Relaxed structures: R-3 Zn2SiO4(12-3-1) on R-3m SnSb2Te4(0001)

1 cell of Zn2SiO4(12-3-1) on 8 of SnSb2Te4(0001), with [1-10-1] along [1-210]; the film is strained by +3.7% and −1.2% in the plane and −1.6% along its normal. The learned potential PET-MAD placed the film on the substrate, for up to three pairs of terminations. DFT then relaxed up to 6 Å on each side of the interface, with the rest of the substrate held and the rest of the film rigid, and the same atoms of each slab alone.

The interface (120 O, 32 Sb, 30 Si, 16 Sn, 64 Te and 60 Zn atoms), relaxed in r2SCAN+rVV10:
322
Lattice="8.6659 0 0 0 15.0097 0 0 0 60.48" pbc="T T F"
Te 2.168 1.255 6.727
Te 6.501 1.255 6.727
Te 0.002 5.007 6.727
Te 4.335 5.007 6.727
Te 2.168 8.76 6.727
Te 6.501 8.76 6.727
Te 0.002 12.512 6.727
Te 4.335 12.512 6.727
Sb 0.004 0.007 8.392
Sb 4.337 0.007 8.392
Sb 2.171 3.759 8.392
Sb 6.503 3.759 8.392
Sb 0.004 7.511 8.392
Sb 4.337 7.511 8.392
Sb 2.171 11.264 8.392
Sb 6.503 11.264 8.392
Te 4.331 2.504 10.376
Te 8.664 2.504 10.376
Te 2.165 6.256 10.376
Te 6.498 6.256 10.376
Te 4.331 10.009 10.376
Te 8.664 10.009 10.376
Te 2.165 13.761 10.376
Te 6.498 13.761 10.376
Sn 2.167 1.251 12.249
Sn 6.499 1.251 12.249
Sn 0 5.003 12.249
Sn 4.333 5.003 12.249
Sn 2.167 8.756 12.249
Sn 6.499 8.756 12.249
Sn 0 12.508 12.249
Sn 4.333 12.508 12.249
Te 0 0 14.129
Te 4.333 0 14.129
Te 2.167 3.752 14.129
Te 6.499 3.752 14.129
Te 0 7.505 14.129
Te 4.333 7.505 14.129
Te 2.167 11.257 14.129
Te 6.499 11.257 14.129
Sb 0 2.502 16.105
Sb 4.333 2.502 16.105
Sb 2.167 6.254 16.105
Sb 6.499 6.254 16.105
Sb 0 10.006 16.105
Sb 4.333 10.006 16.105
Sb 2.167 13.759 16.105
Sb 6.499 13.759 16.105
Te 2.167 1.251 17.762
Te 6.499 1.251 17.762
Te 0 5.003 17.762
Te 4.333 5.003 17.762
Te 2.167 8.756 17.762
Te 6.499 8.756 17.762
Te 0 12.508 17.762
Te 4.333 12.508 17.762
Te 0 0 20.838
Te 4.333 0 20.838
Te 2.167 3.752 20.838
Te 6.499 3.752 20.838
Te 0 7.505 20.838
Te 4.333 7.505 20.838
Te 2.167 11.257 20.838
Te 6.499 11.257 20.838
Sb 0 2.502 22.496
Sb 4.333 2.502 22.496
Sb 2.167 6.254 22.496
Sb 6.499 6.254 22.496
Sb 0 10.006 22.496
Sb 4.333 10.006 22.496
Sb 2.167 13.759 22.496
Sb 6.499 13.759 22.496
Te 2.167 1.251 24.471
Te 6.499 1.251 24.471
Te 0 5.003 24.471
Te 4.333 5.003 24.471
Te 2.167 8.756 24.471
Te 6.499 8.756 24.471
Te 0 12.508 24.471
Te 4.333 12.508 24.471
Sn 0 0 26.352
Sn 4.333 0 26.352
Sn 2.167 3.752 26.352
Sn 6.499 3.752 26.352
Sn 0 7.505 26.352
Sn 4.333 7.505 26.352
Sn 2.167 11.257 26.352
Sn 6.499 11.257 26.352
Te 2.19 6.24 28.233
Te 6.526 6.24 28.216
Te 0.002 9.977 28.227
Te 4.282 9.997 28.151
Te 2.096 13.784 28.221
Te 0.009 2.524 28.314
Te 4.368 2.475 28.31
Te 6.488 13.756 28.25
Sb 2.414 1.147 30.025
Sb 8.659 4.942 30.207
Sb 6.448 8.72 30.236
Sb 4.311 12.442 30.156
Sb 8.597 12.385 30.236
Sb 6.532 1.206 30.317
Sb 4.375 5.153 30.279
Sb 2.152 8.784 30.302
Te 2.245 3.765 31.8
Te 6.331 11.253 31.835
Te 6.545 3.767 31.907
Te 8.579 7.656 31.916
Te 2.148 11.231 31.933
Te 0.047 14.838 31.877
Te 4.379 14.869 31.864
Te 4.356 7.544 32
O 1.891 6.945 33.939
O 4.53 2.021 34.046
Zn 2.114 5.123 34.064
Zn 7.379 14.638 34.06
O 7.693 11.022 34.164
Zn 7.927 9.13 34.311
O 7.154 1.406 34.485
O 0.789 3.797 34.907
O 6.654 7.904 34.86
Si 5.803 2.067 35.044
O 3.572 8.756 34.968
Zn 3.345 0.967 35.084
O 3.104 14.144 35.131
Si 2.177 7.973 35.165
O 0.959 9.07 35.224
O 6.703 13.338 35.226
O 6.136 3.605 35.541
O 3.134 4.325 35.536
Zn 7.807 4.42 35.52
Zn 4.021 10.434 35.519
Si 7.077 11.74 35.465
O 5.755 10.965 36.039
Si 1.861 3.488 36.131
O 2.682 11.685 36.083
Si 6.755 7.291 36.335
O 5.28 1.198 36.379
O 2.188 1.915 36.36
Zn 4.795 4.765 36.372
O 7.905 6.112 36.394
Zn 1.103 10.579 36.42
Si 2.968 13.257 36.461
O 2.237 7.14 36.591
O 8.205 11.694 36.642
O 5.344 6.56 36.745
Zn 5.878 14.373 36.754
O 4.362 13.344 37.339
O 1.739 13.819 37.416
O 1.224 4.161 37.472
Zn 0.881 6.106 37.478
O 7.094 8.454 37.473
Zn 3.852 7.37 37.652
Zn 5.886 9.94 37.751
Zn 1.927 0.685 37.898
Zn 8.63 13.124 37.855
O 7.384 14.629 38.013
Zn 4.929 1.991 38.129
O 4.489 3.868 38.086
O 1.417 9.724 38.147
O 4.055 9.255 38.191
Zn 8.558 8.702 38.804
O 3.567 0.894 38.943
O 0.47 1.468 38.924
Si 2.778 9.876 39.032
O 6.247 11.345 39.026
Zn 4.689 12.515 39.076
Si 7.7 0.715 39.195
O 6.543 1.86 39.225
Zn 0.989 3.33 39.227
O 3.543 6.135 39.197
O 0.301 6.839 39.181
O 3.095 11.428 39.418
Si 3.965 4.571 39.451
O 0.055 12.16 39.528
O 2.71 3.704 40.044
Si 7.47 11.287 40.119
O 8.338 4.43 40.159
O 4.873 14.001 40.346
Si 3.721 0.14 40.381
O 2.484 9.018 40.395
O 7.874 9.717 40.37
Zn 1.781 12.517 40.374
Zn 6.725 3.347 40.467
O 5.183 4.521 40.547
Si 0.013 5.981 40.545
O 2.282 14.395 40.648
O 7.834 14.959 40.634
Zn 2.912 7.159 40.752
O 1.393 6.117 41.41
O 7.422 6.635 41.379
O 4.041 1.256 41.541
O 6.924 11.975 41.492
Zn 6.465 13.864 41.478
Zn 0.805 0.118 41.68
Zn 2.794 2.748 41.743
Zn 5.648 5.877 41.85
Zn 7.635 8.51 41.915
O 4.4 7.368 42.056
Zn 1.978 9.767 42.117
O 1.513 11.655 42.104
O 1.021 1.991 42.221
O 7.048 2.509 42.188
Zn 5.531 1.462 42.844
O 3.259 4.103 43.048
O 0.605 8.68 42.965
O 6.16 9.239 42.953
Si 8.429 2.644 43.053
Zn 1.716 5.274 43.131
Si 4.72 8.485 43.215
O 3.569 9.635 43.248
Zn 6.657 11.118 43.225
O 0.569 13.917 43.225
O 5.957 14.612 43.201
O 0.102 4.194 43.443
Si 0.972 12.347 43.476
O 5.728 4.926 43.553
Si 4.477 4.053 44.144
O 8.383 11.48 44.069
O 5.345 12.206 44.184
O 8.156 1.784 44.42
O 4.881 2.483 44.395
Zn 7.454 5.284 44.399
O 1.88 6.768 44.371
Si 0.728 7.916 44.406
Zn 3.732 11.123 44.491
O 2.19 12.297 44.572
Si 5.685 13.757 44.57
O 7.955 7.162 44.673
O 4.841 7.725 44.659
Zn 8.585 14.935 44.777
O 7.066 13.893 45.435
O 4.429 14.411 45.404
O 3.931 4.741 45.516
Zn 3.473 6.631 45.502
O 1.048 9.033 45.566
Zn 6.478 7.894 45.705
Zn 8.467 10.524 45.768
Zn 4.642 1.276 45.94
Zn 2.655 13.653 45.875
O 1.407 0.134 46.081
Zn 7.651 2.533 46.141
O 7.186 4.421 46.129
O 6.694 9.767 46.246
O 4.055 10.285 46.212
Zn 2.538 9.238 46.868
O 6.278 1.446 46.99
O 3.167 2.005 46.977
Si 5.436 10.42 47.078
O 0.266 11.879 47.073
Si 1.727 1.251 47.24
Zn 3.664 3.884 47.25
O 6.242 6.683 47.249
O 2.964 7.378 47.225
Zn 7.388 13.05 47.155
O 0.576 2.401 47.273
Si 6.645 5.113 47.501
O 5.775 11.97 47.468
O 2.735 12.702 47.578
O 5.39 4.246 48.094
O 2.352 4.972 48.209
Si 1.484 11.829 48.169
Si 6.401 0.682 48.431
O 5.163 9.56 48.444
O 1.888 10.259 48.42
Zn 4.461 13.06 48.424
O 7.553 14.544 48.395
Zn 0.756 3.905 48.519
O 7.869 5.065 48.587
Si 2.683 6.525 48.59
O 1.853 0.497 48.688
O 4.97 14.935 48.705
Zn 5.573 7.702 48.824
O 1.42 7.17 49.423
O 4.051 6.667 49.465
O 0.947 12.536 49.532
Zn 0.482 14.405 49.52
O 6.734 1.781 49.605
Zn 3.503 0.69 49.731
Zn 5.507 3.306 49.779
Zn 8.261 6.495 49.836
Zn 1.684 9.028 50.039
O 7.032 7.953 50.147
Zn 4.606 10.316 50.141
O 3.75 2.565 50.178
O 1.138 3.036 50.216
O 4.202 12.259 50.173
Zn 8.319 1.997 50.74
O 0.14 9.825 50.869
Si 2.518 3.135 51.122
O 5.919 4.671 51.066
O 3.299 9.286 51.103
Zn 4.366 5.808 51.193
O 6.264 10.343 51.167
Zn 0.611 11.632 51.24
O 8.664 0.137 51.276
Si 7.375 9.129 51.276
O 3.266 14.512 51.304
O 2.787 4.705 51.485
O 8.408 5.401 51.484
Si 3.567 12.936 51.514
Zn 1.447 5.955 52.07
O 2.273 12.103 52.082
Si 7.122 4.659 52.176
Zn 6.287 11.946 52.197
O 7.976 12.723 52.213
O 7.514 3.049 52.339
O 2.362 2.257 52.444
O 4.58 7.263 52.424
Si 3.363 8.354 52.504
Zn 2.111 0.453 52.622
O 1.943 7.62 52.565
Si 8.313 14.264 52.669
O 7.421 8.567 52.766
O 4.605 12.55 52.751
Zn 6.919 1.586 53.152
Zn 6.349 7.158 53.228
Zn 3.345 11.03 53.256
O 6.935 14.851 53.341
O 6.689 5.346 53.539
O 0.936 14.415 53.598
O 3.667 9.345 53.754

The strained slab of R-3 Zn2SiO4(12-3-1) alone (120 O, 30 Si and 60 Zn atoms), relaxed in r2SCAN+rVV10:
210
Lattice="8.6659 0 0 0 15.0097 0 0 0 33.6" pbc="T T F"
O 1.77 7.052 6.86
O 4.516 1.992 7.012
O 7.426 11.055 7.073
O 7.189 1.546 7.277
Zn 2.1 5.365 7.349
Zn 7.76 9.242 7.389
Zn 7.178 14.805 7.44
Si 5.807 2.133 7.941
O 0.845 3.853 7.863
O 6.694 7.834 7.854
Zn 3.34 0.946 7.989
Si 2.076 8.043 8.105
O 3.499 8.779 8.052
O 0.864 9.143 8.187
O 3.091 14.153 8.178
O 6.586 13.349 8.271
O 6.142 3.669 8.414
Zn 7.835 4.439 8.441
Si 6.981 11.739 8.436
O 3.171 4.307 8.534
Zn 3.986 10.448 8.549
Si 1.881 3.467 9.103
O 5.693 10.997 9.12
O 2.652 11.7 9.13
O 5.448 1.245 9.33
O 2.188 1.892 9.314
Si 6.738 7.266 9.341
Zn 4.837 4.767 9.372
Zn 1.073 10.599 9.415
O 7.847 6.051 9.454
O 2.137 7.119 9.508
Si 2.928 13.267 9.495
O 8.177 11.726 9.554
O 5.304 6.575 9.743
Zn 5.793 14.394 9.871
O 1.236 4.134 10.444
O 4.307 13.363 10.399
O 1.693 13.833 10.436
Zn 0.846 6.077 10.479
O 7.081 8.441 10.469
Zn 3.76 7.375 10.564
Zn 5.856 9.904 10.77
Zn 8.595 13.099 10.832
Zn 1.933 0.697 10.883
O 7.376 14.63 11.007
Zn 4.949 1.99 11.085
O 4.498 3.859 11.074
O 1.397 9.731 11.139
O 4.027 9.233 11.183
Zn 8.548 8.695 11.787
O 3.584 0.894 11.922
O 0.471 1.469 11.913
Si 2.763 9.873 12.018
O 6.247 11.336 12.016
Zn 4.689 12.488 12.097
Si 7.703 0.718 12.186
O 6.543 1.857 12.216
Zn 0.989 3.332 12.21
O 3.527 6.127 12.167
O 0.302 6.839 12.174
Si 3.963 4.568 12.438
O 3.093 11.425 12.405
O 0.053 12.157 12.515
O 2.708 3.701 13.031
O 8.336 4.427 13.146
Si 7.467 11.284 13.106
O 4.871 13.998 13.333
Si 3.719 0.137 13.368
O 2.481 9.015 13.382
O 7.872 9.714 13.357
Zn 1.779 12.515 13.361
Zn 6.723 3.344 13.453
O 5.18 4.518 13.534
Si 0.01 5.978 13.532
O 2.279 14.392 13.635
O 7.832 14.956 13.621
Zn 2.91 7.157 13.739
O 1.391 6.114 14.397
O 7.42 6.632 14.366
O 4.039 1.254 14.528
O 6.921 11.972 14.478
Zn 6.463 13.861 14.464
Zn 0.803 0.115 14.667
Zn 2.792 2.745 14.73
Zn 5.646 5.874 14.837
Zn 7.633 8.507 14.902
O 4.398 7.365 15.043
Zn 1.975 9.764 15.103
O 1.511 11.652 15.091
O 1.019 1.988 15.208
O 7.046 2.506 15.174
Zn 5.529 1.459 15.83
O 6.157 9.236 15.939
Si 8.426 2.642 16.04
O 3.257 4.1 16.035
O 0.603 8.677 15.952
Zn 1.713 5.271 16.117
Si 4.718 8.482 16.202
O 3.567 9.632 16.235
Zn 6.655 11.115 16.212
O 0.566 13.914 16.211
O 5.955 14.609 16.187
O 0.1 4.191 16.43
O 5.726 4.923 16.54
Si 0.97 12.344 16.463
Si 4.474 4.05 17.131
O 8.381 11.477 17.056
O 5.343 12.203 17.171
O 8.154 1.782 17.406
O 4.879 2.48 17.382
Zn 7.452 5.281 17.385
O 1.878 6.765 17.357
Si 0.726 7.913 17.392
Zn 3.73 11.12 17.478
O 4.839 7.723 17.645
O 2.187 12.294 17.559
Si 5.683 13.754 17.557
O 7.952 7.159 17.66
Zn 8.583 14.932 17.764
O 7.064 13.89 18.421
O 4.427 14.408 18.39
O 3.929 4.738 18.503
Zn 3.47 6.628 18.489
O 1.046 9.03 18.553
Zn 6.476 7.891 18.692
Zn 8.464 10.521 18.755
Zn 4.64 1.274 18.927
Zn 2.653 13.65 18.861
O 1.405 0.131 19.067
Zn 7.648 2.53 19.128
O 7.184 4.418 19.116
O 6.691 9.765 19.233
O 4.053 10.282 19.199
Zn 2.536 9.235 19.855
O 6.275 1.443 19.977
O 3.164 2.003 19.964
Si 5.433 10.418 20.065
O 0.264 11.876 20.06
Zn 7.386 13.047 20.142
Si 1.725 1.248 20.227
Zn 3.662 3.881 20.236
O 6.239 6.681 20.236
O 2.962 7.375 20.212
O 0.574 2.398 20.259
Si 6.642 5.11 20.488
O 5.773 11.967 20.455
O 2.733 12.699 20.564
O 5.388 4.244 21.081
O 2.35 4.969 21.196
Si 1.481 11.826 21.156
Si 6.399 0.679 21.417
O 5.161 9.558 21.431
O 1.886 10.256 21.406
Zn 4.459 13.057 21.41
O 7.551 14.541 21.382
Zn 0.753 3.902 21.505
O 7.866 5.062 21.573
Si 2.68 6.522 21.577
O 1.851 0.494 21.675
O 4.968 14.932 21.692
Zn 5.571 7.699 21.811
O 1.418 7.167 22.41
O 4.048 6.664 22.452
O 0.944 12.533 22.519
Zn 0.48 14.402 22.507
O 6.732 1.778 22.592
Zn 3.501 0.687 22.718
Zn 5.504 3.303 22.766
Zn 8.258 6.492 22.823
Zn 1.682 9.025 23.026
O 7.03 7.95 23.134
Zn 4.604 10.314 23.128
O 3.748 2.562 23.164
O 1.135 3.034 23.203
O 4.2 12.256 23.16
Zn 8.317 1.994 23.727
O 0.137 9.822 23.856
Si 2.516 3.132 24.108
O 5.917 4.668 24.053
O 3.297 9.283 24.09
Zn 4.364 5.805 24.179
O 6.262 10.34 24.154
Zn 0.609 11.629 24.226
O 8.662 0.134 24.263
Si 7.373 9.126 24.263
O 3.264 14.509 24.291
O 2.784 4.702 24.471
O 8.406 5.398 24.471
Si 3.565 12.933 24.501
Zn 1.444 5.952 25.056
O 2.271 12.101 25.069
Si 7.12 4.656 25.163
Zn 6.285 11.943 25.184
O 7.974 12.72 25.2
O 7.511 3.046 25.326
O 2.36 2.254 25.43
O 4.578 7.26 25.41
Si 3.361 8.352 25.491
Zn 2.109 0.45 25.609
O 1.94 7.617 25.552
O 4.603 12.547 25.738
Si 8.311 14.261 25.656
O 7.419 8.564 25.752
Zn 6.916 1.583 26.139
Zn 6.346 7.155 26.215
Zn 3.343 11.027 26.243
O 6.933 14.848 26.328
O 6.687 5.343 26.526
O 0.934 14.412 26.585
O 3.665 9.342 26.74
